Relaxed point defects in YBiV2O8 (I-4m2)

Each is one defect in a periodic cell, named by the atoms that it adds and removes. Nearby atoms may have rearranged, and its site needn't be the most stable one. Unless it was free, the lattice is the bulk crystal's, which may come from another functional.

O in place of one V atom (Bi4O33V7Y4, charge +1), loosely relaxed in r2SCAN:
48
Lattice="0 7.2192 -6.3616 7.2192 0 -6.3616 -7.2192 0 -6.3616" pbc="T T T"
O -0.478 6.122 -17.027
O -0.11 7.083 -16.073
O -0.964 7.107 -15.031
Bi 3.728 7.201 -14.387
V 0 3.649 -14.317
Bi -3.721 7.189 -14.307
O 3.68 4.998 -13.872
O 0.014 2.28 -13.266
O -0.03 4.96 -13.212
Y -0.062 0.056 -12.704
V 3.609 3.671 -12.733
O 4.766 7.203 -12.444
O -2.242 7.216 -12.276
O -4.92 7.179 -12.225
O -2.313 3.599 -11.612
O 2.316 3.679 -11.611
V -3.554 7.209 -11.164
Bi -0.013 3.51 -11.086
V 3.623 7.214 -11.063
O -0.192 1.317 -10.804
O -0.052 5.947 -10.643
O -3.483 1.326 -9.979
O 3.697 1.311 -10.044
O -3.501 5.901 -10.012
O 3.649 5.866 -9.992
Y -3.607 3.606 -9.542
Y 3.611 3.592 -9.545
O -5.881 3.677 -9.051
O -1.335 3.642 -9.017
O 1.333 3.598 -9.02
O 5.879 3.614 -9.04
O 1.747 0.003 -8.102
V -0.001 3.639 -7.927
O 3.699 2.194 -7.523
O -3.677 2.35 -7.46
O 3.549 4.837 -7.457
O -0.029 2.307 -6.824
O 0.002 4.991 -6.848
Y 0.143 0.006 -6.45
V 3.619 3.509 -6.372
O 2.15 0.043 -5.461
O 2.32 3.482 -5.254
O -2.309 3.583 -5.26
Bi -0.016 3.582 -4.76
O -0.065 1.339 -4.309
V -0.045 0.026 -3.222
O -1.403 0.026 -2.068
O 1.26 0.029 -2.082

O in place of one V atom (Bi4O33V7Y4, charge +3), loosely relaxed in r2SCAN:
48
Lattice="0 7.2192 -6.3616 7.2192 0 -6.3616 -7.2192 0 -6.3616" pbc="T T T"
O -0.525 6.276 -16.938
O -0.211 7.013 -15.915
O -0.957 6.781 -14.876
V 0.009 3.66 -14.396
O 1.698 7.134 -14.432
Bi 3.708 7.207 -14.368
Bi -3.72 7.167 -14.265
O 3.667 4.994 -13.852
O 0.054 2.174 -13.639
O 0.007 4.816 -13.013
Y -0.026 0.156 -12.731
V 3.514 3.68 -12.726
Y 0.165 7.2 -12.723
O 4.811 7.207 -12.443
O -4.924 7.176 -12.213
O -2.24 7.208 -12.245
O -2.212 3.68 -11.6
O 2.195 3.722 -11.575
Bi -0.006 3.707 -11.081
V -3.558 7.203 -11.137
O -0.105 1.694 -11.017
O -0.052 5.83 -10.646
O -3.392 1.312 -9.953
O 3.691 1.288 -9.982
O -3.507 5.899 -9.99
O 3.696 5.877 -9.977
Y -3.608 3.603 -9.547
Y 3.593 3.592 -9.543
V -0.043 7.178 -9.547
O -1.321 3.714 -9.089
O 1.288 3.683 -9.114
O 5.884 3.717 -9.106
O -5.898 3.805 -9.133
O 1.266 7.167 -8.456
O -1.389 7.166 -8.444
V -0.012 3.664 -7.953
O 3.736 2.195 -7.511
O -3.773 2.372 -7.457
O 3.536 4.821 -7.451
O -0.038 2.302 -6.868
O -0.001 4.986 -6.849
V 3.686 3.51 -6.357
O 2.171 0.061 -5.435
O 2.377 3.435 -5.266
O -2.391 3.543 -5.271
Bi -0.043 3.499 -4.826
V 3.661 0.001 -4.69
O -0.065 1.271 -4.275

O in place of one V atom (Bi4O33V7Y4, charge -1), loosely relaxed in r2SCAN:
48
Lattice="0 7.2192 -6.3616 7.2192 0 -6.3616 -7.2192 0 -6.3616" pbc="T T T"
O -0.286 6.071 -16.893
O -0.179 7.026 -15.916
O -1.133 6.892 -14.957
O 1.459 7.126 -14.515
V -0.024 3.694 -14.351
Bi 3.513 7.186 -14.351
Bi -3.659 7.188 -14.32
O 3.577 4.878 -13.836
O 0.046 2.313 -13.368
O -0.083 4.968 -13.217
Y 0.004 0.11 -12.668
V 3.572 3.579 -12.722
O 4.971 7.14 -12.232
O -4.89 7.173 -12.243
O -2.345 3.595 -11.615
O 2.286 3.6 -11.593
V -3.545 7.202 -11.164
Bi -0.042 3.512 -11.098
V 3.701 7.204 -11.095
O -0.114 1.454 -10.914
O 0.059 6.016 -10.634
O 3.629 1.325 -10.089
O -3.56 5.858 -10.082
O -3.471 1.33 -10.003
O 3.617 5.845 -10.024
Y -3.629 3.598 -9.544
Y 3.58 3.588 -9.543
O 5.839 3.619 -9.062
O -5.897 3.734 -9.079
O 1.317 3.615 -9.003
O -1.368 3.671 -9.011
V -0.025 3.668 -7.926
O -3.687 2.28 -7.483
O 3.598 2.297 -7.491
O 3.533 4.898 -7.468
O -0.069 2.322 -6.849
O 0.011 5.006 -6.841
Y 0.116 0 -6.419
V 3.572 3.582 -6.363
O -2.204 0.005 -5.884
O 2.317 0.059 -5.709
O -2.33 3.553 -5.259
O 2.274 3.53 -5.239
Bi -0.041 3.557 -4.763
O 0.066 1.403 -4.325
V 0.094 0.084 -3.182
O -1.189 0.04 -2.091
O 1.413 0.071 -2.038

O in place of one V atom (Bi4O33V7Y4, charge -3), loosely relaxed in r2SCAN:
48
Lattice="0 7.2192 -6.3616 7.2192 0 -6.3616 -7.2192 0 -6.3616" pbc="T T T"
O 0.114 5.986 -16.827
O -1.36 7.172 -14.773
V 0.108 3.669 -14.303
O -3.559 4.929 -13.765
O 0.035 2.282 -13.306
O -0.005 5.048 -13.272
Y -0.013 0.04 -12.712
V -3.568 3.605 -12.667
Y -0.055 7.177 -12.689
O -2.304 7.157 -12.187
O 2.239 7.151 -12.173
O 2.202 3.797 -12.075
O 4.806 3.635 -11.497
O -2.343 3.659 -11.491
V -3.635 7.213 -11.114
V 3.587 7.203 -11.113
Bi 0.197 3.618 -10.799
O -0.031 1.31 -10.714
O -0.099 5.954 -10.599
O -3.685 5.867 -10.055
O -3.661 1.326 -10.048
O 3.642 1.324 -10.031
O 3.665 5.889 -10.022
V -0.005 0.116 -9.463
Y -3.569 3.567 -9.524
O 1.685 3.637 -9.402
Y 3.736 3.613 -9.444
O -1.3 3.218 -8.984
O 5.987 3.666 -9.002
O -5.704 3.674 -8.932
O 1.287 0.175 -8.318
O -0.274 2.485 -8.198
Bi -3.633 0.001 -7.939
Bi 3.63 0.012 -7.937
O -3.331 4.925 -7.583
O -3.563 2.275 -7.497
O 3.749 2.282 -7.414
O -0.625 2.201 -6.828
O -0.091 5.193 -6.702
V -3.547 3.645 -6.448
O 4.916 0.025 -5.839
O -4.958 0.067 -5.844
O 2.29 3.539 -5.286
Bi -0.081 3.83 -5.18
O 0.007 1.296 -4.367
V -0.029 0.079 -3.182
O 1.308 0.059 -2.102
O -1.357 0.153 -2.082

O in place of one V atom (Bi4O33V7Y4, charge -5), loosely relaxed in r2SCAN:
48
Lattice="0 7.2192 -6.3616 7.2192 0 -6.3616 -7.2192 0 -6.3616" pbc="T T T"
O 0.012 6.003 -16.918
O -1.348 6.957 -14.714
O 1.351 6.992 -14.716
V 0.004 3.615 -14.345
Bi -3.597 7.213 -14.32
Bi 3.603 7.209 -14.32
O -3.386 4.992 -13.755
O 3.365 4.991 -13.757
O 0.002 2.169 -13.461
O 0.01 4.915 -13.232
Y -0.002 0.065 -12.682
V -3.562 3.614 -12.749
V 3.569 3.618 -12.748
Y 0.001 7.043 -12.679
O -2.327 3.496 -11.625
O 2.333 3.486 -11.627
O -0.02 1.262 -10.732
O 0.012 5.977 -10.614
O -3.543 1.366 -10.057
O 3.561 1.364 -10.053
Bi -0.004 3.637 -10.066
O -3.709 5.923 -10.082
O 3.692 5.923 -10.077
Y -3.63 3.648 -9.571
Y 3.637 3.645 -9.57
V -0.003 0.12 -9.392
O -5.843 3.657 -9.022
O 5.85 3.669 -9.018
O 1.714 4.036 -8.947
O -1.714 4.075 -8.948
O -0.032 1.912 -8.475
O -3.618 2.293 -7.498
O 3.64 2.288 -7.497
O -0.021 1.945 -7.023
O 0.012 5.231 -6.771
O 4.934 0.029 -5.896
O -4.934 0.053 -5.898
O -2.273 0.018 -5.802
O 2.273 0.033 -5.802
O -2.315 3.701 -5.301
O 2.32 3.692 -5.303
Bi 0.003 3.913 -5.234
V -3.64 0.039 -4.778
V 3.639 0.038 -4.777
O -0.008 1.31 -4.393
V 0.003 0.109 -3.197
O -1.351 0.116 -2.136
O 1.362 0.123 -2.147

O in place of one V atom (Bi4O33V7Y4, charge +2, atomic moments summing to 0.9 μB), loosely relaxed in r2SCAN:
48
Lattice="0 7.2192 -6.3616 7.2192 0 -6.3616 -7.2192 0 -6.3616" pbc="T T T"
O -0.54 6.183 -16.99
O -0.235 6.968 -15.922
O -1.022 6.735 -14.839
O 1.724 7.173 -14.452
V 0.007 3.637 -14.389
Bi -3.668 7.174 -14.286
O 3.665 4.999 -13.854
O 0.053 2.168 -13.608
O 0.003 4.795 -13.017
Y 0.147 7.19 -12.788
Y -0.036 0.145 -12.663
V 3.531 3.685 -12.729
O -4.923 7.179 -12.208
O -2.242 7.21 -12.25
O -2.221 3.667 -11.597
O 2.218 3.729 -11.579
Bi 0.003 3.713 -11.077
V -3.561 7.21 -11.142
O -0.056 1.717 -10.975
O -0.054 5.832 -10.656
O -3.429 1.326 -9.962
O 3.692 1.305 -10.001
O -3.504 5.901 -9.999
O 3.658 5.875 -9.986
Y -3.603 3.614 -9.542
Y 3.598 3.596 -9.543
V -0.041 7.18 -9.546
O -1.318 3.719 -9.087
O 1.304 3.692 -9.095
O 5.878 3.662 -9.096
O -5.89 3.776 -9.121
O 1.266 7.166 -8.455
O -1.387 7.167 -8.429
Bi 3.717 0 -8.021
V -0.008 3.662 -7.948
O 3.731 2.214 -7.512
O -3.744 2.375 -7.457
O 3.56 4.839 -7.455
O -0.039 2.303 -6.876
O -0.003 4.982 -6.843
V 3.686 3.527 -6.362
O 4.784 0 -6.078
O 2.16 0.057 -5.453
O 2.377 3.467 -5.268
O -2.376 3.565 -5.271
Bi -0.045 3.55 -4.801
V 3.638 0.004 -4.694
O -0.061 1.268 -4.275

O in place of one V atom (Bi4O33V7Y4, charge +4, atomic moments summing to 2.6 μB), loosely relaxed in r2SCAN:
48
Lattice="0 7.2192 -6.3616 7.2192 0 -6.3616 -7.2192 0 -6.3616" pbc="T T T"
O -0.534 6.183 -16.981
O -0.248 6.972 -15.911
O -1.031 6.704 -14.832
V 0.003 3.59 -14.325
Bi -3.639 7.167 -14.311
O 1.763 7.168 -14.223
O 3.697 5.031 -13.863
O 0.07 2.138 -13.435
O -0.028 4.815 -13.003
V -3.508 3.527 -12.719
V 3.528 3.71 -12.732
O 4.812 7.19 -12.449
O -4.931 7.144 -12.204
O 4.822 3.566 -11.613
O -2.188 3.7 -11.587
O 2.186 3.757 -11.596
O -0.049 1.763 -11.218
Bi 0.014 3.831 -11.059
V -3.606 7.203 -11.122
O -0.042 5.921 -10.67
O -3.475 1.308 -10.028
O 3.589 5.895 -10.041
O 3.626 1.282 -9.926
O -3.548 5.916 -9.939
Y -3.61 3.609 -9.542
Y 3.597 3.597 -9.543
O 1.281 3.629 -9.164
O -5.911 3.738 -9.059
O -1.303 3.676 -9.149
O 5.896 3.59 -9.047
O 1.329 7.2 -8.46
O -1.298 7.177 -8.417
Bi 3.83 0.014 -8.032
V -0.016 3.616 -7.967
O 3.757 2.185 -7.492
O -3.727 2.399 -7.457
O 3.566 4.821 -7.475
O -0.075 2.291 -6.885
O 0.005 4.944 -6.884
Y -0.01 0.001 -6.369
Y -0.002 7.211 -6.356
O -2.278 0.004 -5.843
O 2.136 0.072 -5.649
O 2.401 3.493 -5.268
V 3.59 0.003 -4.762
Bi -0.052 3.578 -4.778
O -0.021 1.328 -4.269
V 0.027 0.028 -3.182

O in place of one V atom (Bi4O33V7Y4, charge -2, atomic moments summing to 0.9 μB), loosely relaxed in r2SCAN:
48
Lattice="0 7.2192 -6.3616 7.2192 0 -6.3616 -7.2192 0 -6.3616" pbc="T T T"
O 0.138 5.933 -16.842
O -1.352 7.16 -14.775
V 0.063 3.638 -14.321
Bi -3.65 7.199 -14.308
O -3.529 4.936 -13.786
O 0.045 2.277 -13.293
O 0.06 5.005 -13.26
V -3.528 3.617 -12.681
Y -0.043 7.121 -12.69
O -2.3 7.181 -12.204
O 2.242 7.194 -12.183
O 2.32 3.708 -11.846
O -2.325 3.649 -11.475
O 4.898 3.661 -11.547
Bi 0.265 3.619 -10.865
O -0.091 1.291 -10.678
O -0.075 5.917 -10.619
O -3.613 1.348 -10.054
O 3.621 1.339 -10.053
O -3.681 5.881 -10.061
O 3.627 5.9 -10.037
V -0.008 0.062 -9.479
Y -3.672 3.595 -9.549
Y 3.67 3.621 -9.513
O 1.585 3.608 -9.278
O -5.777 3.632 -8.997
O 5.918 3.659 -8.98
O -1.24 3.401 -8.776
O 1.268 0.203 -8.331
O -0.371 2.5 -8.227
Bi 3.628 0.048 -7.947
O -3.445 4.929 -7.565
O -3.54 2.296 -7.502
O 3.747 2.293 -7.429
O -0.579 2.231 -6.891
O -0.056 5.162 -6.703
Y 7.198 0.029 -6.381
V -3.516 3.642 -6.428
O 4.918 0.003 -5.852
O -4.964 0.062 -5.854
O 2.328 3.578 -5.288
Bi -0.017 3.876 -5.115
V -3.636 0.003 -4.768
V 3.591 0.005 -4.763
O -0.017 1.264 -4.394
V -0.032 0.056 -3.204
O -1.354 0.12 -2.095
O 1.299 0.068 -2.118

O in place of one V atom (Bi4O33V7Y4, charge -4, atomic moments summing to 0.9 μB), loosely relaxed in r2SCAN:
48
Lattice="0 7.2192 -6.3616 7.2192 0 -6.3616 -7.2192 0 -6.3616" pbc="T T T"
O 0.007 6.002 -16.874
O -1.341 7.103 -14.71
O 1.352 7.091 -14.707
V -0.003 3.615 -14.33
Bi -3.628 7.214 -14.318
Bi 3.632 7.21 -14.319
O -3.483 4.97 -13.82
O 3.475 4.973 -13.819
O 0.004 2.189 -13.41
O -0.011 4.944 -13.236
Y 0.001 0.077 -12.668
Y 0.004 7.017 -12.644
O -2.357 3.506 -11.698
O 2.352 3.524 -11.695
O -0.004 1.305 -10.627
O 0.017 5.992 -10.604
Bi -0.008 3.697 -10.364
O -3.593 1.347 -10.064
O 3.598 1.348 -10.068
O -3.677 5.91 -10.084
O 3.677 5.908 -10.081
Y -3.627 3.627 -9.597
Y 3.62 3.626 -9.597
V 0.007 0.081 -9.404
O -1.636 3.903 -9.079
O 1.623 3.869 -9.075
O -5.847 3.667 -8.994
O 5.843 3.657 -8.999
O 0.005 2.09 -8.208
O -3.591 2.278 -7.523
O 3.584 2.276 -7.526
O 0.011 2.036 -6.86
O -0.001 5.231 -6.709
V -3.608 3.609 -6.42
V 3.602 3.605 -6.423
O -4.936 0.049 -5.879
O 4.94 0.044 -5.877
O -2.259 0.005 -5.823
O 2.265 0.007 -5.821
O -2.296 3.647 -5.303
O 2.292 3.66 -5.302
Bi -0.002 3.904 -5.155
V -3.618 0.024 -4.783
V 3.623 0.023 -4.78
O -0.002 1.316 -4.353
V 0.004 0.117 -3.169
O -1.338 0.113 -2.099
O 1.348 0.112 -2.104

O in place of one Bi atom (Bi3O33V8Y4, charge -1), loosely relaxed in r2SCAN:
48
Lattice="0 7.2192 -6.3616 7.2192 0 -6.3616 -7.2192 0 -6.3616" pbc="T T T"
O -0.085 6.281 -16.972
V 0.059 3.694 -14.384
Bi 3.603 7.103 -14.322
Bi -3.724 7.21 -14.304
O 3.575 4.865 -13.794
O -3.275 4.823 -13.733
O -0.027 2.213 -13.568
O 0.005 5.09 -13.422
V -3.243 3.476 -12.714
O -5.009 7.195 -12.214
O -2.326 7.209 -12.211
O 2.211 7.186 -12.212
O 4.872 7.174 -12.241
O -4.546 3.528 -11.652
O 2.398 3.532 -11.576
O -1.999 3.223 -11.312
O -0.577 3.024 -11.13
V -3.656 7.168 -11.134
V 3.547 7.155 -11.133
O -0.334 1.615 -10.954
O -0.086 6.009 -10.688
O 3.59 1.28 -10.057
O -3.618 5.816 -10.055
O 3.584 5.818 -10.056
O -3.666 1.257 -10.022
Y 3.618 3.562 -9.568
V -0.125 0.364 -9.548
Y -3.523 3.545 -9.434
O 5.942 3.723 -9.156
O -5.798 3.692 -9.121
O 1.48 3.618 -8.844
O -1.395 3.571 -8.699
O 1.219 0.317 -8.527
O 1.259 7.179 -8.47
O -1.374 0.219 -8.416
O -1.39 7.16 -8.439
V 0.084 3.667 -7.882
O -3.683 2.217 -7.465
O 3.816 2.235 -7.492
O 0.078 5.03 -6.788
O 0.122 2.329 -6.749
Y 7.159 0.084 -6.47
Y -0.045 0.008 -6.34
V -3.583 3.532 -6.318
O -2.229 3.519 -5.241
Bi 0.013 3.622 -4.775
O -0.075 1.38 -4.301
V -0.074 0.027 -3.223

O in place of one Bi atom (Bi3O33V8Y4, charge -5), loosely relaxed in r2SCAN:
48
Lattice="0 7.2192 -6.3616 7.2192 0 -6.3616 -7.2192 0 -6.3616" pbc="T T T"
O 0.037 5.897 -16.962
V -0.003 3.616 -14.124
O 0.028 5.476 -14.07
O 3.544 4.948 -13.759
O -3.559 4.951 -13.756
Y 0.001 0.046 -12.756
Y -0.001 7.21 -12.727
V -3.614 3.615 -12.639
V 3.61 3.616 -12.637
O -0.023 3.507 -12.513
O -2.285 7.173 -12.198
O 2.283 7.194 -12.198
O -2.421 3.625 -11.48
O 2.409 3.61 -11.486
O -0.024 1.174 -10.719
O 0.017 6.081 -10.725
O 3.7 5.883 -10.053
O -3.685 1.343 -10.047
O 3.703 1.343 -10.045
O -3.714 5.885 -10.049
V 0.004 0.016 -9.492
Y -3.602 3.614 -9.471
Y 3.596 3.614 -9.473
O -5.795 3.597 -8.99
O 5.793 3.622 -8.978
O -1.45 3.611 -8.775
O 1.447 3.617 -8.776
O -1.383 0.316 -8.474
O 1.393 0.35 -8.496
O -1.398 6.834 -8.511
O 1.398 6.845 -8.499
Bi -3.617 0.002 -7.949
Bi 3.617 0.003 -7.947
V -0.002 3.622 -7.87
O -3.66 2.281 -7.392
O 3.672 2.281 -7.397
O -0.002 2.259 -6.796
O -0.004 4.979 -6.79
O 4.944 0.039 -5.841
O -4.942 0.061 -5.838
O -2.275 3.616 -5.207
O 2.266 3.606 -5.217
V -3.613 0.005 -4.756
V 3.615 0.005 -4.758
Bi 0.002 3.603 -4.48
O -0.03 1.334 -4.273
V 0.001 0.014 -3.113
O -0.001 1.661 -1.465

O in place of one Bi atom (Bi3O33V8Y4, charge -2, atomic moments summing to 0.9 μB), loosely relaxed in r2SCAN:
48
Lattice="0 7.2192 -6.3616 7.2192 0 -6.3616 -7.2192 0 -6.3616" pbc="T T T"
O -0.001 5.916 -16.99
V -0.002 3.75 -14.308
O -3.578 4.963 -13.832
O 3.568 4.964 -13.835
O -0.009 5.138 -13.425
O -0.643 2.212 -13.222
O 0.715 2.295 -13.121
V -3.589 3.645 -12.702
V 3.6 3.651 -12.701
O -4.947 7.171 -12.169
O 4.938 7.175 -12.174
O -4.91 3.625 -11.58
O 4.92 3.625 -11.577
O -2.333 3.674 -11.61
O 2.347 3.682 -11.605
O -0.017 1.261 -10.673
O 0.017 5.983 -10.642
O -3.615 1.368 -10.045
O 3.61 1.365 -10.048
O -3.591 5.905 -10.024
O 3.58 5.911 -10.023
V -0.007 0.049 -9.535
Y -3.541 3.636 -9.543
Y 3.546 3.637 -9.542
V -0.006 7.209 -9.521
O -5.89 3.69 -9.022
O 5.888 3.711 -9.028
O -1.413 3.599 -8.887
O 1.413 3.597 -8.891
O -1.327 0.1 -8.409
O 1.316 0.101 -8.415
O -1.319 7.174 -8.381
V 0.001 3.603 -7.978
Bi -3.608 0.025 -7.928
Bi 3.599 0.026 -7.931
O -3.692 2.324 -7.456
O 3.707 2.323 -7.465
O 0.002 2.284 -6.819
O 0 4.941 -6.83
Y -0.004 0.065 -6.312
Y -0.004 7.119 -6.292
O -2.269 0.043 -5.83
O 2.261 0.058 -5.829
Bi 0 3.622 -4.805
V -3.603 0.015 -4.747
V 3.596 0.021 -4.747
O -0.024 1.341 -4.238
O 1.297 0.006 -2.003

Y in place of one O atom (Bi4O31V8Y5, charge +1, atomic moments summing to 1.8 μB), loosely relaxed in r2SCAN:
48
Lattice="0 7.2192 -6.3616 7.2192 0 -6.3616 -7.2192 0 -6.3616" pbc="T T T"
O 0.431 6.156 -17.271
O -1.209 7.029 -14.988
V -0.036 3.762 -14.313
Bi 3.627 7.165 -14.336
O 0.008 2.439 -13.227
O -0.073 5.063 -13.195
Y -0.328 0.347 -12.712
V 3.562 3.582 -12.735
Y -5.224 5.473 -12.409
O 2.307 7.208 -12.283
O 4.85 7.169 -12.227
O 2.263 3.706 -11.635
O -2.262 3.415 -11.497
Bi 0 3.76 -11.076
V 3.542 7.162 -11.099
O -0.088 1.435 -10.629
O 0.2 5.947 -10.558
O -3.817 5.756 -10.464
O 3.39 1.392 -10.282
O -3.673 1.294 -10.036
O 3.509 5.84 -10.03
V 0.152 0.08 -9.609
Y -3.672 3.564 -9.57
Y 3.53 3.591 -9.54
V 0.224 7.202 -9.346
O -1.426 3.67 -8.995
O 5.831 3.655 -9.03
O -5.926 3.768 -9.038
O 1.271 3.609 -8.946
O 1.365 0.191 -8.401
Bi -3.39 0.077 -7.952
V -0.108 3.598 -7.917
O 1.354 7.019 -7.869
O 3.666 2.142 -7.71
O -3.725 2.27 -7.499
O -3.614 4.853 -7.529
O 3.592 4.785 -7.386
O -0.129 2.262 -6.817
O -0.061 4.953 -6.838
V 3.784 3.258 -6.376
Y 0.13 0.035 -6.321
O -2.06 0.165 -5.993
O 2.288 3.456 -5.303
O -2.367 3.538 -5.238
V -3.213 0.042 -4.718
Bi -0.147 3.356 -4.674
O 0.204 1.286 -4.208
O -1.241 0.186 -2.04

Y in place of one O atom (Bi4O31V8Y5, charge +3), loosely relaxed in r2SCAN:
48
Lattice="0 7.2192 -6.3616 7.2192 0 -6.3616 -7.2192 0 -6.3616" pbc="T T T"
O 0.396 6.2 -17.287
O -1.199 7.048 -14.957
V 0.003 3.785 -14.334
Bi 3.539 7.118 -14.309
O -3.56 4.766 -13.668
O 0.046 2.459 -13.242
O -0.016 5.079 -13.211
Y -0.407 0.402 -12.705
Y -5.284 5.531 -12.412
O 2.271 7.17 -12.268
O 4.82 7.06 -12.223
O -2.236 3.3 -11.567
O 2.266 3.638 -11.628
O 4.843 3.556 -11.587
Bi 0.033 3.746 -11.089
V 3.518 7.124 -11.087
O -0.146 1.472 -10.622
O -3.821 5.7 -10.532
O 0.124 5.978 -10.469
O 3.431 1.348 -10.177
O -3.66 1.271 -10.036
O 3.476 5.826 -9.984
V 0.132 0.12 -9.614
Y -3.646 3.548 -9.563
Y 3.544 3.552 -9.57
O -5.907 3.786 -9.077
O -1.411 3.679 -9.025
O 5.852 3.684 -9.049
O 1.294 3.598 -8.928
O 1.349 0.25 -8.419
Bi -3.351 0.129 -7.955
V -0.108 3.599 -7.927
O 1.32 7.068 -7.921
O 3.819 2.119 -7.616
O -3.674 2.281 -7.512
O -3.658 4.845 -7.537
O -0.168 2.275 -6.814
O -0.072 4.952 -6.842
Y 0.107 0.056 -6.367
V 3.782 3.298 -6.39
V -3.661 3.579 -6.379
O -2.043 0.194 -5.953
O 2.329 3.415 -5.437
V -3.221 0.027 -4.711
Bi -0.219 3.386 -4.681
O 0.307 1.323 -4.104
V 0.198 0.011 -2.973
O -1.263 0.143 -2.111

Y in place of one O atom (Bi4O31V8Y5, charge +2, atomic moments summing to 0.9 μB), loosely relaxed in r2SCAN:
48
Lattice="0 7.2192 -6.3616 7.2192 0 -6.3616 -7.2192 0 -6.3616" pbc="T T T"
O 0.424 6.182 -17.291
O -1.189 7.041 -14.985
V -0.018 3.781 -14.306
Bi 3.544 7.161 -14.328
O -3.553 4.796 -13.747
O 0.04 2.443 -13.229
O -0.052 5.083 -13.188
Y -0.365 0.361 -12.711
Y -5.216 5.447 -12.449
O 2.279 7.164 -12.285
O 4.85 7.088 -12.233
O 2.262 3.653 -11.621
O -2.23 3.375 -11.486
Bi -0.006 3.736 -11.08
V 3.534 7.129 -11.109
O -0.107 1.461 -10.635
O -3.803 5.722 -10.499
O 0.115 5.987 -10.477
O 3.385 1.355 -10.208
O -3.656 1.261 -10.045
O 3.486 5.824 -10.03
V 0.151 0.103 -9.631
Y -3.67 3.546 -9.571
Y 3.542 3.566 -9.526
O -1.42 3.667 -8.998
O 5.855 3.658 -9.036
O -5.922 3.807 -9.034
O 1.278 3.621 -8.913
O 1.351 0.229 -8.417
Bi -3.343 0.078 -7.959
O 1.316 7.073 -7.953
V -0.116 3.612 -7.91
O 3.69 2.111 -7.678
O -3.7 2.251 -7.501
O -3.646 4.832 -7.512
O -0.156 2.279 -6.803
O -0.08 4.98 -6.845
Y 0.114 0.063 -6.364
V 3.796 3.27 -6.363
V -3.661 3.561 -6.368
O -2.044 0.205 -5.985
O 2.283 3.427 -5.317
O -2.365 3.528 -5.226
V -3.227 0.038 -4.725
Bi -0.167 3.408 -4.679
O 0.319 1.326 -4.135
V 0.2 0.024 -2.99
O -1.251 0.18 -2.124

Y in place of one O atom (Bi4O31V8Y5, charge +4, atomic moments summing to 0.9 μB), loosely relaxed in r2SCAN:
48
Lattice="0 7.2192 -6.3616 7.2192 0 -6.3616 -7.2192 0 -6.3616" pbc="T T T"
O 0.528 6.316 -17.267
O -1.303 7.086 -14.955
V 0.047 3.746 -14.334
Bi 3.311 7.017 -14.271
O 3.442 4.725 -13.759
O -3.594 4.7 -13.663
O 0.124 5.1 -13.27
O -0.023 2.407 -13.232
O -2.588 6.988 -12.351
O 4.717 6.966 -12.3
O 2.039 7.13 -12.232
Y -4.762 5.778 -11.973
O 2.324 3.207 -11.597
O -2.197 3.362 -11.576
O -4.806 3.585 -11.591
Bi 0.053 3.745 -11.16
V 3.403 7.046 -11.187
O -0.347 1.514 -10.701
O -0.488 6.154 -10.727
V -2.396 7.101 -10.572
O -3.674 1.2 -10.133
O 3.908 1.207 -10.058
O -3.583 5.749 -10.099
O 3.393 5.741 -10.09
V 0.021 0.23 -9.667
Y 3.616 3.441 -9.532
Y -3.526 3.513 -9.477
O -5.854 3.653 -9.06
O 1.369 3.615 -9.021
O 5.899 3.769 -9.042
O -1.275 3.905 -8.951
O 1.215 0.506 -8.5
Bi -3.456 0.026 -8.206
V 0.075 3.783 -7.911
O -3.405 2.155 -7.555
O 3.694 2.04 -7.506
O -0.095 2.434 -6.811
O 0.328 5.152 -6.826
Y -0.156 0.118 -6.495
Y 6.765 0.254 -6.451
V 3.747 3.282 -6.34
V -3.608 3.397 -6.341
O -2.325 3.574 -5.203
Bi -0.135 3.597 -4.735
O -0.141 1.42 -4.264
V 0.008 0.12 -3.14
O -1.422 0.057 -2.185
O 1.203 0.1 -1.91

Y in place of one V atom (Bi4O32V7Y5, charge -2), loosely relaxed in r2SCAN:
48
Lattice="0 7.2192 -6.3616 7.2192 0 -6.3616 -7.2192 0 -6.3616" pbc="T T T"
O -0.002 5.801 -17.413
V -0.004 3.691 -14.418
O 1.423 7.216 -14.39
O -0.002 2.305 -13.451
O -0.006 4.971 -13.291
V 3.607 3.611 -12.723
O -2.303 7.217 -12
O -2.317 3.649 -11.612
O 2.313 3.661 -11.61
Bi -0.004 3.512 -11.229
O -0.004 1.421 -11.054
O 0.005 5.911 -10.64
O -3.485 1.36 -9.972
O 3.479 1.359 -9.972
O -3.739 5.86 -9.972
O 3.739 5.86 -9.971
Y 0.007 0.004 -9.541
Y -3.612 3.609 -9.544
Y 3.605 3.61 -9.545
O -1.363 3.482 -9.116
O 1.356 3.479 -9.116
O -5.863 3.739 -9.116
O 5.857 3.739 -9.117
O 1.312 7.216 -8.444
V -0.003 3.531 -8.056
O -1.42 0.006 -8.036
Bi -3.512 0.002 -7.859
Bi 3.512 -0.001 -7.856
O -3.655 2.317 -7.475
O 3.655 2.317 -7.476
O -3.571 4.904 -7.476
O 3.556 4.904 -7.475
O -0.003 4.919 -7.09
O -0.001 2.25 -6.929
V 3.607 3.611 -6.362
Y -0.001 0.001 -6.268
O -4.971 0.001 -5.797
O 4.969 0.001 -5.799
O 2.302 0 -5.633
O -2.316 3.557 -5.25
O 2.313 3.57 -5.248
Bi -0.001 3.708 -4.869
V -3.69 0 -4.671
V 3.689 0 -4.669
O -0.005 1.311 -4.281
V 0.002 0.003 -3.18
O -1.311 0.007 -2.085
Y -0.001 0 -0.098
